Relaxed surfaces of CdMg3 (Pm-3m)

Miller indices refer to the conventional cell with roughly a = 4.4 Å. A slab's termination, or an adsorbate's site, needn't be the most stable one. Unless it was free, the lattice is the bulk crystal's, which may come from another functional.

A (111) slab (6 Cd and 18 Mg atoms), relaxed in r2SCAN+rVV10:
24
Lattice="6.2301 0 0 3.115 5.3954 0 0 0 27.0971" pbc="T T F"
Mg 4.682 2.703 7.12
Mg 7.778 2.703 7.12
Mg 6.23 5.384 7.12
Cd 0 0 7.175
Mg 1.562 0.902 9.735
Mg 4.668 0.902 9.735
Mg 3.115 3.592 9.735
Cd 6.23 3.597 9.733
Cd 3.115 1.798 12.298
Mg 6.23 1.795 12.286
Mg 4.67 4.498 12.286
Mg 7.79 4.498 12.286
Cd 0 0 14.799
Mg 3.115 0.003 14.811
Mg 1.56 2.696 14.811
Mg 4.67 2.696 14.811
Mg 1.553 0.897 17.362
Mg 4.677 0.897 17.362
Mg 3.115 3.602 17.362
Cd 6.23 3.597 17.364
Cd 3.115 1.798 19.923
Mg 6.23 1.81 19.977
Mg 4.682 4.49 19.977
Mg 7.778 4.49 19.977

A (211) slab (14 Cd and 42 Mg atoms), relaxed in r2SCAN+rVV10:
56
Lattice="6.2301 0 0 0 15.2605 0 0 0 26.9692" pbc="T T F"
Mg 1.546 0.556 7.467
Mg 4.684 0.556 7.467
Mg 3.115 3.033 8.017
Cd 0 2.99 8.123
Mg 3.115 10.345 8.195
Cd 0 10.616 8.289
Mg 1.537 5.443 8.932
Mg 4.693 5.443 8.932
Mg 1.571 12.984 8.941
Mg 4.659 12.984 8.941
Mg 0 7.946 9.677
Cd 3.115 7.823 9.874
Cd 3.115 0.165 10.003
Mg 0 0.125 10.06
Mg 1.566 2.673 10.762
Mg 4.664 2.673 10.762
Mg 1.576 10.314 10.853
Mg 4.654 10.314 10.853
Cd 0 5.174 11.633
Mg 3.115 5.175 11.61
Cd 0 12.789 11.713
Mg 3.115 12.822 11.705
Mg 1.545 7.672 12.538
Mg 4.685 7.672 12.538
Mg 1.562 0.04 12.683
Mg 4.668 0.04 12.683
Mg 0 2.543 13.485
Cd 3.115 2.543 13.485
Mg 0 10.174 13.485
Cd 3.115 10.174 13.485
Mg 1.562 5.047 14.286
Mg 4.668 5.047 14.286
Mg 1.545 12.675 14.432
Mg 4.685 12.675 14.432
Mg 3.115 7.525 15.264
Cd 0 7.558 15.256
Cd 0 15.173 15.336
Mg 3.115 15.172 15.359
Mg 1.576 10.033 16.116
Mg 4.654 10.033 16.116
Mg 1.566 2.414 16.208
Mg 4.664 2.414 16.208
Mg 0 4.962 16.909
Cd 3.115 4.922 16.966
Cd 3.115 12.524 17.095
Mg 0 12.401 17.292
Mg 1.571 7.364 18.028
Mg 4.659 7.364 18.028
Mg 1.537 14.904 18.037
Mg 4.693 14.904 18.037
Cd 0 9.731 18.68
Cd 0 2.097 18.847
Mg 3.115 10.002 18.774
Mg 3.115 2.054 18.952
Mg 1.546 4.531 19.502
Mg 4.684 4.531 19.502

A (100) slab (4 Cd and 12 Mg atoms), relaxed in r2SCAN+rVV10 with the first 8 atoms held:
16
Lattice="4.4053 0 0 0 4.4053 0 0 0 29.7986" pbc="T T F"
Mg 2.203 0 11.595
Mg 0 2.203 11.595
Cd 0 0 13.798
Mg 2.203 2.203 13.798
Mg 2.203 0 16.001
Mg 0 2.203 16.001
Cd 0 0 18.203
Mg 2.203 2.203 18.203
Mg 2.203 0 7.23
Mg 0 2.203 7.23
Cd 0 0 9.408
Mg 2.203 2.203 9.415
Mg 2.203 0 20.38
Mg 0 2.203 20.38
Cd 0 0 22.461
Mg 2.203 2.203 22.67

A (311) slab (8 Cd and 24 Mg atoms), relaxed in r2SCAN+rVV10 with the first 12 atoms held:
32
Lattice="6.2301 0 0 3.115 10.3314 0 0 0 25.006" pbc="T T F"
Mg 1.558 1.409 11.175
Mg 4.673 1.409 11.175
Cd 3.115 6.575 11.175
Mg 6.23 6.575 11.175
Mg 3.115 3.757 12.503
Cd 6.23 3.757 12.503
Mg 4.673 8.923 12.503
Mg 7.788 8.923 12.503
Cd 3.115 0.939 13.831
Mg 6.23 0.939 13.831
Mg 4.673 6.105 13.831
Mg 7.788 6.105 13.831
Mg 4.668 10.08 7.354
Mg 7.792 10.08 7.354
Mg 3.115 2.069 8.47
Cd 6.23 2.009 8.574
Mg 4.672 7.198 8.592
Mg 7.788 7.198 8.592
Mg 1.538 4.3 9.809
Mg 4.692 4.3 9.809
Mg 3.115 9.443 9.924
Cd 6.23 9.465 9.91
Mg 1.563 3.218 15.064
Mg 4.667 3.218 15.064
Cd 3.115 8.395 15.196
Mg 6.23 8.29 15.343
Cd 6.23 5.439 16.312
Mg 1.548 0.311 16.509
Mg 4.682 0.311 16.509
Mg 3.115 5.554 16.514
Cd 3.115 2.624 17.54
Mg 6.23 2.795 17.69

A (211) slab (7 Cd and 21 Mg atoms), relaxed in r2SCAN+rVV10 with the first 12 atoms held:
28
Lattice="6.2301 0 0 0 7.6302 0 0 0 26.07" pbc="T T F"
Mg 1.558 2.543 10.787
Mg 4.673 2.543 10.787
Cd 0 5.087 11.686
Mg 3.115 5.087 11.686
Mg 1.558 0 12.585
Mg 4.673 0 12.585
Mg 0 2.543 13.485
Cd 3.115 2.543 13.485
Mg 1.558 5.087 14.384
Mg 4.673 5.087 14.384
Cd 0 0 15.283
Mg 3.115 0 15.283
Mg 1.548 0.397 7.397
Mg 4.682 0.397 7.397
Mg 3.115 2.856 8.001
Cd 0 2.808 8.126
Mg 1.538 5.239 8.947
Mg 4.692 5.239 8.947
Cd 3.115 0.059 9.941
Mg 0 0.03 9.984
Mg 1.571 2.488 16.102
Mg 4.659 2.488 16.102
Cd 3.115 4.981 17.077
Mg 0 4.858 17.283
Mg 1.572 7.372 18.02
Mg 4.658 7.372 18.02
Cd 0 2.115 18.617
Mg 3.115 2.389 18.71

A (221) slab (14 Cd and 42 Mg atoms), relaxed in r2SCAN+rVV10:
56
Lattice="6.2301 0 0 0 18.6902 0 0 0 24.6591" pbc="T T F"
Mg 1.58 1.468 7.202
Mg 4.65 1.468 7.202
Mg 3.115 8.255 7.887
Mg 0 17.605 7.889
Cd 0 8.149 8.013
Cd 3.115 17.622 7.953
Mg 1.577 5.64 8.515
Mg 4.653 5.64 8.515
Mg 1.551 15.055 8.6
Mg 4.679 15.055 8.6
Cd 3.115 3.089 9.274
Mg 3.115 12.458 9.289
Mg 0 3.057 9.356
Cd 0 12.528 9.383
Mg 1.546 9.898 9.987
Mg 4.684 9.898 9.987
Mg 1.552 0.484 10.168
Mg 4.679 0.484 10.168
Cd 3.115 7.255 10.829
Mg 0 7.237 10.855
Cd 0 16.575 10.895
Mg 3.115 16.582 10.914
Mg 1.565 4.644 11.532
Mg 4.665 4.644 11.532
Mg 1.574 13.995 11.623
Mg 4.656 13.995 11.623
Cd 0 2.077 12.33
Mg 3.115 2.077 12.33
Mg 0 11.422 12.33
Cd 3.115 11.422 12.33
Mg 1.574 8.849 13.036
Mg 4.656 8.849 13.036
Mg 1.565 18.199 13.127
Mg 4.665 18.199 13.127
Mg 3.115 6.262 13.745
Cd 0 6.269 13.764
Mg 0 15.606 13.804
Cd 3.115 15.588 13.83
Mg 1.552 3.669 14.491
Mg 4.679 3.669 14.491
Mg 1.546 12.945 14.672
Mg 4.684 12.945 14.672
Mg 0 1.096 15.303
Cd 0 10.315 15.276
Cd 3.115 1.064 15.385
Mg 3.115 10.386 15.37
Mg 1.551 7.789 16.059
Mg 4.679 7.789 16.059
Mg 1.577 17.203 16.144
Mg 4.653 17.203 16.144
Cd 0 14.694 16.647
Cd 3.115 5.221 16.706
Mg 0 5.239 16.77
Mg 3.115 14.588 16.772
Mg 1.58 2.685 17.457
Mg 4.65 2.685 17.457

A (310) slab (16 Cd and 48 Mg atoms), relaxed in r2SCAN+rVV10:
64
Lattice="8.8106 0 0 0 13.9308 0 0 0 25.5247" pbc="T T F"
Cd 0 13.924 7.537
Mg 0 7.184 7.606
Mg 2.095 11.832 8.031
Mg 6.716 11.832 8.031
Mg 2.202 5.122 8.184
Mg 6.609 5.122 8.184
Mg 0 2.862 8.518
Cd 0 9.875 8.745
Mg 4.405 3.016 8.808
Cd 4.405 10.173 8.895
Mg 2.472 8.019 9.057
Mg 6.338 8.019 9.057
Mg 2.233 0.826 9.177
Mg 6.578 0.826 9.177
Cd 4.405 5.744 9.98
Mg 4.405 12.767 9.98
Cd 0 5.498 10.14
Mg 0 12.609 10.199
Mg 2.125 3.44 10.782
Mg 6.686 3.44 10.782
Mg 2.163 10.541 10.861
Mg 6.648 10.541 10.861
Mg 0 8.316 11.263
Cd 0 1.423 11.372
Cd 4.405 1.469 11.415
Mg 4.405 8.421 11.456
Mg 2.222 6.291 11.917
Mg 6.589 6.291 11.917
Mg 2.266 13.376 12.047
Mg 6.545 13.376 12.047
Mg 4.405 4.181 12.653
Cd 4.405 11.176 12.691
Cd 0 11.113 12.833
Mg 0 4.177 12.872
Mg 2.139 8.913 13.478
Mg 6.671 8.913 13.478
Mg 2.184 2.068 13.608
Mg 6.627 2.068 13.608
Cd 0 6.889 14.11
Mg 0 13.868 14.069
Cd 4.405 6.936 14.152
Mg 4.405 0.043 14.262
Mg 2.28 4.919 14.742
Mg 6.53 4.919 14.742
Mg 2.242 11.748 14.664
Mg 6.568 11.748 14.664
Mg 4.405 9.68 15.325
Cd 4.405 2.86 15.385
Cd 0 2.614 15.545
Mg 0 9.523 15.545
Mg 2.172 7.532 16.348
Mg 6.638 7.532 16.348
Mg 1.933 0.339 16.467
Mg 6.878 0.339 16.467
Cd 0 12.117 16.629
Mg 0 5.343 16.716
Cd 4.405 12.415 16.78
Mg 4.405 5.496 17.007
Mg 2.204 3.236 17.34
Mg 6.607 3.236 17.34
Mg 2.31 10.458 17.494
Mg 6.5 10.458 17.494
Mg 4.405 1.175 17.918
Cd 4.405 8.365 17.987

A (311) slab (8 Cd and 24 Mg atoms), relaxed in r2SCAN+rVV10 with the first 16 atoms held:
32
Lattice="6.2301 0 0 3.115 10.3314 0 0 0 23.6778" pbc="T T F"
Cd 3.115 4.696 9.847
Mg 6.23 4.696 9.847
Mg 4.673 9.862 9.847
Mg 7.788 9.862 9.847
Mg 3.115 1.878 11.175
Cd 6.23 1.878 11.175
Mg 4.673 7.044 11.175
Mg 7.788 7.044 11.175
Mg 1.558 4.226 12.503
Mg 4.673 4.226 12.503
Mg 3.115 9.392 12.503
Cd 6.23 9.392 12.503
Mg 1.558 1.409 13.831
Mg 4.673 1.409 13.831
Cd 3.115 6.575 13.831
Mg 6.23 6.575 13.831
Mg 4.665 5.399 7.325
Mg 7.795 5.399 7.325
Mg 6.23 10.316 7.258
Cd 6.23 0.255 7.383
Mg 3.115 7.739 8.347
Mg 1.573 2.455 8.463
Mg 4.657 2.455 8.463
Cd 6.23 7.598 8.564
Cd 6.23 3.673 15.114
Mg 4.657 8.816 15.215
Mg 7.803 8.816 15.215
Mg 3.115 3.532 15.331
Cd 3.115 0.684 16.294
Mg 6.23 0.954 16.42
Mg 4.665 5.872 16.353
Mg 7.795 5.872 16.353

A (310) slab (8 Cd and 24 Mg atoms), relaxed in r2SCAN+rVV10 with the first 12 atoms held:
32
Lattice="4.4053 0 0 0 13.9308 0 0 0 26.2212" pbc="T T F"
Mg 2.203 2.09 11.369
Mg 2.203 9.055 11.369
Mg 0 0 12.066
Cd 0 6.965 12.066
Mg 2.203 4.876 12.762
Mg 2.203 11.841 12.762
Cd 0 2.786 13.459
Mg 0 9.752 13.459
Mg 2.203 0.697 14.155
Mg 2.203 7.662 14.155
Mg 0 5.572 14.852
Cd 0 12.538 14.852
Mg 2.203 0.816 7.371
Mg 0 12.631 8.027
Mg 2.203 3.57 8.563
Mg 2.203 10.518 8.643
Cd 0 1.529 9.259
Mg 0 8.438 9.292
Mg 2.203 6.328 9.903
Mg 2.203 13.276 10.061
Mg 0 4.24 10.656
Cd 0 11.168 10.724
Mg 2.203 3.468 15.483
Mg 2.203 10.338 15.633
Mg 0 1.349 16.147
Cd 0 8.312 16.271
Mg 2.203 13.107 16.932
Mg 2.203 6.248 17.027
Cd 0 4.082 17.47
Mg 0 10.991 17.691
Mg 2.203 2.054 18.289
Cd 0 13.817 18.742

A (110) slab (10 Cd and 30 Mg atoms), relaxed in r2SCAN+rVV10:
40
Lattice="6.2301 0 0 0 8.8106 0 0 0 29.9551" pbc="T T F"
Mg 3.115 0 7.298
Cd 0 0 7.453
Mg 1.571 2.25 8.701
Mg 4.659 2.25 8.701
Mg 1.571 6.56 8.701
Mg 4.659 6.56 8.701
Cd 3.115 4.405 10.241
Mg 0 4.405 10.318
Mg 0 0 10.402
Cd 3.115 0 10.37
Mg 1.559 2.233 11.88
Mg 4.671 2.233 11.88
Mg 1.559 6.577 11.88
Mg 4.671 6.577 11.88
Cd 0 0 13.416
Mg 3.115 0 13.419
Cd 0 4.405 13.431
Mg 3.115 4.405 13.433
Mg 1.558 2.203 14.978
Mg 4.673 2.203 14.978
Mg 1.558 6.608 14.978
Mg 4.673 6.608 14.978
Mg 0 0 16.522
Cd 3.115 0 16.524
Mg 0 4.405 16.536
Cd 3.115 4.405 16.539
Mg 1.556 2.172 18.075
Mg 4.674 2.172 18.075
Mg 1.556 6.639 18.075
Mg 4.674 6.639 18.075
Mg 3.115 0 19.637
Cd 0 4.405 19.585
Mg 3.115 4.405 19.553
Cd 0 0 19.714
Mg 1.544 2.155 21.254
Mg 4.686 2.155 21.254
Mg 1.544 6.656 21.254
Mg 4.686 6.656 21.254
Cd 3.115 4.405 22.502
Mg 0 4.405 22.657

A (210) slab (14 Cd and 42 Mg atoms), relaxed in r2SCAN+rVV10:
56
Lattice="8.8106 0 0 0 9.8506 0 0 0 28.1708" pbc="T T F"
Mg 2.195 5.181 7.438
Cd 8.772 0.247 7.587
Mg 8.768 3.151 8.135
Mg 2.088 8.086 8.159
Mg 4.444 3.317 8.308
Mg 6.734 7.975 8.277
Mg 2.26 1.181 9.103
Mg 6.537 1.179 9.149
Cd 4.41 6.164 9.122
Cd 0.022 6.041 9.214
Mg 6.659 4.139 10.111
Mg 4.4 8.969 10.127
Mg 2.151 4.008 10.237
Mg 0.015 8.955 10.314
Cd 4.401 2.042 11.133
Cd 8.807 2.023 11.126
Mg 2.222 6.966 11.136
Mg 6.597 6.988 11.193
Mg 2.248 0.051 12.125
Mg 6.565 0.055 12.11
Mg 4.417 4.959 12.083
Mg 8.802 4.977 12.153
Mg 2.195 2.976 13.123
Mg 6.617 2.975 13.066
Cd 0.017 7.9 13.141
Cd 4.393 7.899 13.105
Mg 0.001 0.971 14.047
Mg 4.406 0.999 14.124
Mg 2.206 5.914 14.068
Mg 6.611 5.907 14.103
Cd 4.422 3.921 15.03
Mg 6.6 8.844 15.048
Cd 8.798 3.921 15.065
Mg 2.211 8.846 15.105
Mg 6.653 1.919 16.046
Mg 4.397 6.844 16.018
Mg 2.16 1.915 16.061
Mg 0.012 6.861 16.087
Mg 2.192 4.832 16.977
Mg 6.627 4.854 17.035
Cd 4.402 9.797 17.045
Cd 8.807 9.779 17.038
Mg 4.42 2.866 17.857
Mg 6.557 7.813 17.933
Mg 8.806 2.851 18.044
Mg 2.254 7.681 18.06
Mg 2.132 0.791 19.022
Cd 0.005 5.656 19.049
Cd 4.427 5.78 18.957
Mg 6.665 0.789 19.068
Mg 2.329 3.846 19.894
Mg 0.039 8.503 19.862
Mg 6.494 3.734 20.011
Mg 4.362 8.669 20.035
Cd 4.367 1.723 20.584
Mg 6.6 6.64 20.733
